Fe6In2N (P4/mmm)

Fe6In2N was modelled from Fe6Ga2N (P4/mmm; itself a constructed crystal) by replacing Ga by In.

How was it computed?
VASP relaxed the cell in PBEsol, with PBE PAW potentials (N, Fe, In_d), a 520 eV cutoff, Gaussian smearing of 0.1 eV. That geometry also served for the hybrid HSE06 (VASP).

Computing times, on virtual CPUs of a shared Intel Xeon server
Method | k-points | One run
PBEsol (VASP) | 8×8×4 | not given
HLE17 (VASP) | 8×8×4 | not given
r2SCAN (VASP) | 8×8×4 | not given
HSEsol (VASP) | 5×5×2 | not given
HSE06 (VASP) | 5×5×2 | not given
PBEsol+DMFT (w2dynamics) | 12×12×6 | 21 min on 8 CPUs
One run is the wall time to compute the 9-atom cell from scratch, at fixed geometry with those k-points, plus any analysis of its bands, orbitals and charges, which differs between methods. DMFT's k-points and times are for primitive cells, which can have fewer atoms, and one run covers its bands and all the iterations of its loop.

The anisotropy is the energy with the spins across an axis, as a mean over such directions, less that with them along it. Here that axis is the crystal's main axis of symmetry. It is the spin-orbit part alone, with no dipolar or shape energy, for a perfectly ordered crystal at 0 K, from the magnetic force theorem on a finer k-mesh than the one listed (in the first method, 17×17×9). In tests on 17 metals, PBEsol gave the measured sign for 16, but came within a factor of two for only 10. The spins were started parallel, and another order may lie lower.

Where are the atoms?
The crystal is tetragonal (P4/mmm). Its primitive cell in fractional coordinates:
a, b, c = 3.794, 3.794, 7.443 Å; α, β, γ = 90°, 90°, 90°
N 0 0 0
Fe 0 0.5 0.5
Fe 0.5 0 0.5
Fe 0 0.5 0
Fe 0.5 0 0
Fe 0 0 0.2624
Fe 0 0 0.7376
In 0.5 0.5 0.2511
In 0.5 0.5 0.7489

What is known of its stability?
At 0 K, the machine-learned potential PET-OMat-S finds no imaginary vibration in a supercell of 36 atoms.

What does the calculation predict?
Property | PBEsol | HSE06
Spin moment per atom (μB) | 1.03 | 1.75
Volume per atom (Å³) | 11.90 | n/a
Magnetocrystalline anisotropy (positive for an easy axis), in meV/atom | −0.010 | n/a

It has no band gap in PBEsol, and the states at the Fermi level are mainly Fe d. In Quantum ESPRESSO, PBEsol gives a spin moment per atom of 1.29 μB. LDA in the program GPAW has no result, as it didn't converge within the allowed steps. Dynamical mean-field theory (PBEsol+DMFT in w2dynamics; U = 7.2 eV and J = 0.82 eV on Fe d; a static U of 6 eV on N p) describes the paramagnet at 600 K. Such results depend on U and J, and some true Mott insulators stay metals. The paramagnet is a bad metal, in which d electrons of Fe scatter too strongly to form quasiparticles, so it has no mass enhancement. It has unscreened d moments of up to 2.0 μB.